Relaxed structures from a DFT study of these cases:
- a single Rh adatom on α-cristobalite SiO2(101) with 4.9 single silanols per nm²
- a 2-atom Rh cluster on α-cristobalite SiO2(101) with 4.9 single silanols per nm²
- a 3-atom Rh cluster on α-cristobalite SiO2(101) with 4.9 single silanols per nm²
- a 4-atom Rh cluster on α-cristobalite SiO2(101) with 4.9 single silanols per nm²
- a 5-atom Rh cluster on α-cristobalite SiO2(101) with 4.9 single silanols per nm²
- a 6-atom Rh cluster on α-cristobalite SiO2(101) with 4.9 single silanols per nm²

They can include metastable forms and reference structures, such as a clean host or a free molecule. Learned potentials proposed many of the starting structures, and made any amorphous part.

A slab (H16O64Rh6Si32, net moment 8 μB), relaxed in r2SCAN+rVV10 with the first 40 atoms held:
118
Lattice="12.8567 0 0 -2.0524 12.6918 0 0 0 26.8" pbc="T T F"
H 7.08 2.814 2
H 3.353 5.987 2
H -0.375 9.16 2
H 8.755 12.333 2
H 1.73 0.184 2.474
H 10.859 3.357 2.474
H 7.132 6.53 2.474
H 3.405 9.703 2.474
O 5.86 1.102 3.332
O 2.133 4.275 3.332
O 11.262 7.448 3.332
O 7.535 10.621 3.332
Si 6.589 2.542 3.355
Si 2.862 5.715 3.355
Si -0.866 8.888 3.355
Si 8.264 12.061 3.355
Si 2.254 0.294 3.843
O 9.267 0.518 3.774
Si 11.383 3.467 3.843
O 5.539 3.691 3.774
Si 7.656 6.64 3.843
O 1.812 6.864 3.774
Si 3.929 9.813 3.843
O 10.941 10.037 3.774
O 0 2.816 3.898
O 9.129 5.989 3.898
O 5.402 9.162 3.898
O 1.675 12.335 3.898
Si 5.232 0.017 4.345
O 2.383 1.84 4.29
Si 1.505 3.19 4.345
O 11.512 5.013 4.29
Si 10.634 6.363 4.345
O 7.785 8.186 4.29
Si 6.907 9.536 4.345
O 4.058 11.359 4.29
O 7.806 2.578 4.414
O 4.078 5.75 4.414
O 0.351 8.923 4.414
O 9.48 12.096 4.414
Si 1.65 8.065 4.849
Si 9.104 1.721 4.857
O 10.411 2.671 4.866
Si 5.375 4.892 4.858
O 6.681 5.844 4.864
O 2.954 9.019 4.864
Si 10.783 11.237 4.851
O -0.777 12.199 4.864
O 5.253 0.7 5.797
O 1.513 3.835 5.825
O 10.689 6.994 5.822
O 6.898 10.152 5.842
O 1.443 7.484 6.339
O 10.616 10.643 6.344
O 8.912 1.175 6.372
O 5.166 4.335 6.362
Si 4.619 0.423 7.245
O 9.235 5.308 7.22
O 1.835 11.672 7.216
O 0.135 2.172 7.303
Si 0.887 3.609 7.289
Si 10.015 6.729 7.255
Si 6.299 9.906 7.322
O 5.542 8.482 7.367
O 3.564 1.591 7.609
O 8.983 7.931 7.564
O -0.135 4.799 7.656
O 5.291 11.106 7.71
Si 9.423 1.361 7.899
Si 5.67 4.507 7.894
Si 1.978 7.684 7.855
Si -1.715 10.828 7.866
O 3.428 7.009 8.03
O 10.908 0.752 8.074
O 7.152 3.889 8.058
O -0.228 10.255 8.084
O 2.145 9.246 8.22
O -1.633 12.398 8.238
O 5.822 0.486 8.315
O 9.523 2.913 8.331
O 5.791 6.053 8.336
Si 12.455 1.078 8.366
O 2.073 3.639 8.388
Si 8.68 4.291 8.357
O 11.156 6.755 8.397
Si 4.934 7.426 8.446
O 7.526 9.922 8.393
Si 1.319 10.626 8.352
Si 3.356 2.724 8.748
Si 8.841 9.04 8.741
O 4.657 3.674 8.849
Si -0.353 5.952 8.783
O 0.92 6.944 8.831
O 10.13 10.002 8.816
Si 5.019 12.278 8.803
O 8.419 0.516 8.863
O 8.84 5.053 9.797
O 1.54 11.31 9.81
O -0.14 1.703 9.876
O 4.921 8.029 9.938
H 0.796 1.782 10.138
H 8.676 7.184 10.092
O 8.682 8.157 10.124
O 2.931 2.008 10.153
O -0.667 5.314 10.241
H 2.441 11.265 10.171
O 4.549 11.702 10.235
H 9.591 4.79 10.342
H 5.637 8.546 10.339
H 3.334 1.158 10.364
Rh 7.609 11.828 10.598
H 0.048 4.924 10.747
H 5.272 11.533 10.918
Rh 11.311 0.935 11.401
Rh 7.947 9.531 11.62
Rh 9.259 0.703 12.634
Rh 6.444 11.034 12.799
Rh 8.961 11.534 12.763

A slab (H16O64Rh6Si32, net moment 8 μB), relaxed in r2SCAN+rVV10 with the first 40 atoms held:
118
Lattice="12.8567 0 0 -2.0524 12.6918 0 0 0 26.8" pbc="T T F"
H 7.08 2.814 2
H 3.353 5.987 2
H -0.375 9.16 2
H 8.755 12.333 2
H 1.73 0.184 2.474
H 10.859 3.357 2.474
H 7.132 6.53 2.474
H 3.405 9.703 2.474
O 5.86 1.102 3.332
O 2.133 4.275 3.332
O 11.262 7.448 3.332
O 7.535 10.621 3.332
Si 6.589 2.542 3.355
Si 2.862 5.715 3.355
Si -0.866 8.888 3.355
Si 8.264 12.061 3.355
Si 2.254 0.294 3.843
O 9.267 0.518 3.774
Si 11.383 3.467 3.843
O 5.539 3.691 3.774
Si 7.656 6.64 3.843
O 1.812 6.864 3.774
Si 3.929 9.813 3.843
O 10.941 10.037 3.774
O 0 2.816 3.898
O 9.129 5.989 3.898
O 5.402 9.162 3.898
O 1.675 12.335 3.898
Si 5.232 0.017 4.345
O 2.383 1.84 4.29
Si 1.505 3.19 4.345
O 11.512 5.013 4.29
Si 10.634 6.363 4.345
O 7.785 8.186 4.29
Si 6.907 9.536 4.345
O 4.058 11.359 4.29
O 7.806 2.578 4.414
O 4.078 5.75 4.414
O 0.351 8.923 4.414
O 9.48 12.096 4.414
Si 9.093 1.715 4.831
O 10.402 2.665 4.867
Si 5.38 4.889 4.857
O 6.679 5.851 4.863
Si 1.649 8.063 4.857
O 2.955 9.017 4.867
Si 10.78 11.238 4.852
O -0.772 12.189 4.863
O 5.295 0.641 5.833
O 1.581 3.9 5.802
O 10.631 6.996 5.827
O 6.926 10.163 5.836
O 8.786 1.073 6.277
O 5.243 4.29 6.354
O 1.446 7.507 6.366
O 10.605 10.663 6.356
O 0.219 2.105 6.97
Si 0.941 3.53 7.239
Si 4.711 0.335 7.298
Si 10.055 6.795 7.314
O 5.616 8.477 7.347
Si 6.342 9.919 7.318
O 1.929 11.582 7.263
O 9.214 5.418 7.397
O 10.94 0.608 7.651
Si 9.485 1.293 7.71
O 3.645 1.484 7.681
O -0.101 4.686 7.693
O 9.11 8.038 7.707
O 5.322 11.109 7.71
Si 5.748 4.462 7.888
Si 2.008 7.635 7.882
Si -1.699 10.919 7.859
O 9.634 2.871 7.993
O 3.493 7.029 7.991
Si 12.417 1.123 8.086
O 7.225 3.841 8.134
O -0.235 10.276 8.052
O -1.573 12.487 8.202
O 5.861 6.023 8.279
O 11.297 6.785 8.344
O 5.881 0.395 8.418
O 2.103 3.485 8.369
Si 8.788 4.193 8.359
Si 5.012 7.392 8.396
O 2.091 9.177 8.361
O 7.54 10.003 8.402
Si 1.309 10.585 8.383
O 8.519 0.588 8.819
Si 3.428 2.661 8.767
O 4.694 3.663 8.826
Si -0.293 5.876 8.766
Si 8.865 9.188 8.817
Si 5.171 12.28 8.819
O 1.031 6.785 8.862
O 10.138 10.188 8.892
O 12.407 2.092 9.358
O 1.469 11.315 9.838
O 9.202 4.634 9.883
O 5.04 7.979 9.903
H 3.462 1.007 10.24
H 11.952 1.796 10.177
O 3.204 1.942 10.239
H 11.198 5.123 10.289
O -0.702 5.318 10.267
H 5.893 8.134 10.32
O 8.524 8.58 10.284
O 4.983 11.712 10.321
H 2.212 11.032 10.382
H 9.29 3.885 10.506
H 9.204 8.117 10.777
H 5.754 11.731 10.905
Rh 9.664 1.251 10.976
Rh 9.096 12.112 11.019
Rh 0 3.725 11.716
Rh 1.392 1.864 11.784
Rh 11.041 2.404 12.525
Rh 12.488 0.568 12.634

A slab (H16O64Rh6Si32, net moment 10 μB), relaxed in r2SCAN+rVV10 with the first 40 atoms held:
118
Lattice="12.8567 0 0 -2.0524 12.6918 0 0 0 26.8" pbc="T T F"
H 7.08 2.814 2
H 3.353 5.987 2
H -0.375 9.16 2
H 8.755 12.333 2
H 1.73 0.184 2.474
H 10.859 3.357 2.474
H 7.132 6.53 2.474
H 3.405 9.703 2.474
O 5.86 1.102 3.332
O 2.133 4.275 3.332
O 11.262 7.448 3.332
O 7.535 10.621 3.332
Si 6.589 2.542 3.355
Si 2.862 5.715 3.355
Si -0.866 8.888 3.355
Si 8.264 12.061 3.355
Si 2.254 0.294 3.843
O 9.267 0.518 3.774
Si 11.383 3.467 3.843
O 5.539 3.691 3.774
Si 7.656 6.64 3.843
O 1.812 6.864 3.774
Si 3.929 9.813 3.843
O 10.941 10.037 3.774
O 0 2.816 3.898
O 9.129 5.989 3.898
O 5.402 9.162 3.898
O 1.675 12.335 3.898
Si 5.232 0.017 4.345
O 2.383 1.84 4.29
Si 1.505 3.19 4.345
O 11.512 5.013 4.29
Si 10.634 6.363 4.345
O 7.785 8.186 4.29
Si 6.907 9.536 4.345
O 4.058 11.359 4.29
O 7.806 2.578 4.414
O 4.078 5.75 4.414
O 0.351 8.923 4.414
O 9.48 12.096 4.414
Si 5.372 4.893 4.845
Si 9.105 1.721 4.85
O 10.41 2.672 4.868
O 6.681 5.84 4.869
Si 1.652 8.065 4.855
O 2.953 9.025 4.861
Si 10.777 11.235 4.854
O -0.775 12.19 4.865
O 5.237 0.661 5.824
O 1.514 3.837 5.821
O 10.7 7.006 5.82
O 6.956 10.182 5.822
O 5.134 4.315 6.341
O 10.556 10.655 6.343
O 8.908 1.16 6.359
O 1.502 7.486 6.353
O 9.345 5.283 7.233
O 5.566 8.485 7.24
Si 4.64 0.416 7.3
Si 0.952 3.596 7.313
Si 10.087 6.722 7.279
Si 6.345 9.901 7.282
O 1.821 11.691 7.331
O 0.255 2.136 7.355
O 9.027 7.893 7.619
O 3.653 1.624 7.7
O -0.096 4.759 7.7
O 5.331 11.101 7.661
Si 5.752 4.513 7.816
Si 9.486 1.339 7.858
O 7.219 3.859 7.901
Si 2.018 7.697 7.878
Si -1.746 10.808 7.859
O 10.961 0.728 8
O -0.269 10.173 7.966
O 3.495 7.079 8.097
O 5.873 6.059 8.236
O 2.141 9.263 8.25
O 5.88 0.45 8.344
O 9.558 2.881 8.329
O 2.195 3.69 8.344
Si 8.727 4.275 8.337
O -1.609 12.362 8.271
Si 12.493 1.061 8.403
O 11.247 6.76 8.397
Si 5.037 7.441 8.368
O 7.518 9.913 8.392
Si 1.232 10.593 8.378
Si 5.113 12.27 8.747
Si 3.427 2.773 8.819
Si -0.281 5.928 8.821
O 0.99 6.922 8.843
Si 8.821 9.021 8.763
O 10.102 10.004 8.838
O 8.493 0.511 8.863
O 4.801 3.697 8.885
O 8.847 5.054 9.756
O 5.271 8.096 9.839
O 12.531 1.65 9.909
O 1.214 11.183 9.883
H 6.175 8.04 10.179
O 8.458 8.298 10.175
O 4.722 11.582 10.192
H 0.531 1.765 10.336
O 3.05 2.192 10.271
O -0.415 5.331 10.313
H 8.808 7.406 10.303
H 2.037 11.348 10.352
H 8.476 4.537 10.527
H 11.694 4.76 10.511
H 5.142 10.756 10.462
Rh 6.079 3.038 10.688
H 3.779 1.95 10.889
Rh 8.326 1.941 11.048
Rh 6.194 0.634 11.58
Rh 7.553 3.788 12.595
Rh 5.399 2.481 13.047
Rh 7.672 1.451 13.444

A slab (H16O64Rh6Si32, net moment 6 μB), relaxed in PBEsol with the first 40 atoms held:
118
Lattice="12.8567 0 0 -2.0524 12.6918 0 0 0 26.8" pbc="T T F"
H 7.08 2.814 2
H 3.353 5.987 2
H -0.375 9.16 2
H 8.755 12.333 2
H 1.73 0.184 2.474
H 10.859 3.357 2.474
H 7.132 6.53 2.474
H 3.405 9.703 2.474
O 5.86 1.102 3.332
O 2.133 4.275 3.332
O 11.262 7.448 3.332
O 7.535 10.621 3.332
Si 6.589 2.542 3.355
Si 2.862 5.715 3.355
Si -0.866 8.888 3.355
Si 8.264 12.061 3.355
Si 2.254 0.294 3.843
O 9.267 0.518 3.774
Si 11.383 3.467 3.843
O 5.539 3.691 3.774
Si 7.656 6.64 3.843
O 1.812 6.864 3.774
Si 3.929 9.813 3.843
O 10.941 10.037 3.774
O 0 2.816 3.898
O 9.129 5.989 3.898
O 5.402 9.162 3.898
O 1.675 12.335 3.898
Si 5.232 0.017 4.345
O 2.383 1.84 4.29
Si 1.505 3.19 4.345
O 11.512 5.013 4.29
Si 10.634 6.363 4.345
O 7.785 8.186 4.29
Si 6.907 9.536 4.345
O 4.058 11.359 4.29
O 7.806 2.578 4.414
O 4.078 5.75 4.414
O 0.351 8.923 4.414
O 9.48 12.096 4.414
Si 9.108 1.72 4.867
O 10.416 2.673 4.885
Si 5.374 4.893 4.858
O 6.689 5.84 4.885
Si 1.656 8.064 4.869
O 2.959 9.028 4.877
Si 10.779 11.233 4.869
O -0.769 12.191 4.882
O 5.227 0.663 5.828
O 1.519 3.827 5.837
O 10.705 6.985 5.837
O 6.957 10.195 5.825
O 8.919 1.179 6.397
O 5.119 4.337 6.367
O 1.515 7.498 6.382
O 10.554 10.651 6.366
O 5.571 8.49 7.249
Si 4.637 0.424 7.313
Si 0.96 3.592 7.34
O 9.368 5.263 7.307
Si 10.104 6.711 7.311
Si 6.352 9.912 7.295
O 0.257 2.129 7.392
O 1.811 11.7 7.379
O 9.028 7.882 7.631
O 3.648 1.641 7.707
O -0.089 4.765 7.726
O 5.335 11.115 7.682
Si 5.749 4.532 7.847
Si 9.488 1.343 7.911
O 7.216 3.862 7.899
Si 2.027 7.718 7.917
Si 11.108 10.795 7.894
O -0.27 10.151 8.009
O 10.967 0.736 8.07
O 3.507 7.098 8.161
O 5.896 0.484 8.337
O 5.886 6.076 8.294
O 2.155 9.284 8.307
O -1.604 12.35 8.317
O 9.537 2.875 8.443
O 2.195 3.696 8.393
Si 8.703 4.28 8.415
O 11.263 6.777 8.437
Si 5.055 7.471 8.416
O 7.532 9.932 8.404
Si 1.224 10.608 8.442
Si 12.509 1.06 8.462
Si 8.814 9.005 8.786
Si 5.098 12.274 8.789
O 8.505 0.494 8.93
Si 3.432 2.768 8.858
O 4.804 3.708 8.928
Si -0.263 5.932 8.861
O 1.007 6.934 8.891
O 10.105 9.984 8.889
O 8.768 5.055 9.847
O 5.324 8.163 9.874
O 12.586 1.643 9.976
O 1.171 11.186 9.954
H 6.264 8.136 10.163
O 8.397 8.26 10.185
O 4.646 11.538 10.198
O 3.073 2.166 10.317
H 8.694 7.33 10.27
H 0.615 1.737 10.373
O -0.391 5.337 10.362
H 4.94 10.633 10.42
H 1.971 11.542 10.388
H 8.398 4.456 10.599
H 11.73 4.731 10.55
Rh 6.049 2.973 10.667
H 3.861 1.914 10.895
Rh 8.288 1.948 10.918
Rh 6.09 0.549 11.462
Rh 7.55 3.727 12.503
Rh 5.365 2.361 12.959
Rh 7.611 1.373 13.224

A slab (H16O64Rh6Si32, net moment 6 μB), relaxed in rev-vdW-DF2 with the first 40 atoms held:
118
Lattice="12.8567 0 0 -2.0524 12.6918 0 0 0 26.8" pbc="T T F"
H 7.08 2.814 2
H 3.353 5.987 2
H -0.375 9.16 2
H 8.755 12.333 2
H 1.73 0.184 2.474
H 10.859 3.357 2.474
H 7.132 6.53 2.474
H 3.405 9.703 2.474
O 5.86 1.102 3.332
O 2.133 4.275 3.332
O 11.262 7.448 3.332
O 7.535 10.621 3.332
Si 6.589 2.542 3.355
Si 2.862 5.715 3.355
Si -0.866 8.888 3.355
Si 8.264 12.061 3.355
Si 2.254 0.294 3.843
O 9.267 0.518 3.774
Si 11.383 3.467 3.843
O 5.539 3.691 3.774
Si 7.656 6.64 3.843
O 1.812 6.864 3.774
Si 3.929 9.813 3.843
O 10.941 10.037 3.774
O 0 2.816 3.898
O 9.129 5.989 3.898
O 5.402 9.162 3.898
O 1.675 12.335 3.898
Si 5.232 0.017 4.345
O 2.383 1.84 4.29
Si 1.505 3.19 4.345
O 11.512 5.013 4.29
Si 10.634 6.363 4.345
O 7.785 8.186 4.29
Si 6.907 9.536 4.345
O 4.058 11.359 4.29
O 7.806 2.578 4.414
O 4.078 5.75 4.414
O 0.351 8.923 4.414
O 9.48 12.096 4.414
Si 9.106 1.716 4.87
O 10.417 2.672 4.895
Si 5.373 4.889 4.865
O 6.69 5.84 4.895
Si 1.653 8.061 4.874
O 2.961 9.025 4.888
Si 10.778 11.231 4.873
O -0.767 12.191 4.891
O 5.236 0.674 5.83
O 1.518 3.839 5.835
O 10.703 7.008 5.832
O 6.954 10.193 5.832
O 8.901 1.146 6.387
O 5.123 4.31 6.37
O 1.492 7.472 6.38
O 10.548 10.637 6.368
Si 4.634 0.42 7.312
Si 0.949 3.594 7.335
O 9.36 5.266 7.27
Si 10.089 6.724 7.303
O 5.578 8.468 7.262
Si 6.343 9.903 7.302
O 0.256 2.122 7.379
O 1.833 11.675 7.354
O 9.006 7.889 7.638
O 3.619 1.619 7.71
O -0.115 4.758 7.724
O 5.303 11.094 7.687
Si 9.496 1.31 7.894
O 7.233 3.815 7.909
Si 5.764 4.492 7.851
Si 2.03 7.677 7.91
Si -1.732 10.783 7.89
O 10.974 0.677 8.026
O -0.252 10.125 7.984
O 3.509 7.031 8.117
O 5.913 6.043 8.291
O 2.184 9.248 8.294
O -1.566 12.343 8.309
O 5.884 0.489 8.358
Si 12.508 1.037 8.44
O 9.59 2.857 8.386
O 2.187 3.701 8.39
Si 8.737 4.251 8.378
O 11.246 6.783 8.438
Si 5.052 7.423 8.406
O 7.521 9.939 8.423
Si 1.248 10.574 8.416
Si 8.812 9.017 8.8
Si 5.093 12.269 8.786
O 8.502 0.486 8.921
Si 3.42 2.762 8.856
O 4.811 3.675 8.932
Si -0.286 5.924 8.866
O 1.002 6.911 8.899
O 10.115 9.986 8.893
O 8.833 5.021 9.816
O 5.262 8.1 9.886
O 1.201 11.166 9.931
O 12.536 1.627 9.959
H 6.175 8.049 10.235
O 8.423 8.285 10.216
O 4.649 11.571 10.225
O 3.046 2.161 10.318
H 8.771 7.381 10.341
H 0.547 1.728 10.39
O -0.429 5.318 10.365
H 2.027 11.365 10.405
H 11.671 4.737 10.548
H 5.014 10.704 10.483
H 8.474 4.461 10.582
Rh 6.089 3.017 10.765
H 3.802 1.893 10.911
Rh 8.341 1.951 11.066
Rh 6.097 0.59 11.598
Rh 7.58 3.79 12.623
Rh 5.36 2.439 13.079
Rh 7.615 1.424 13.392
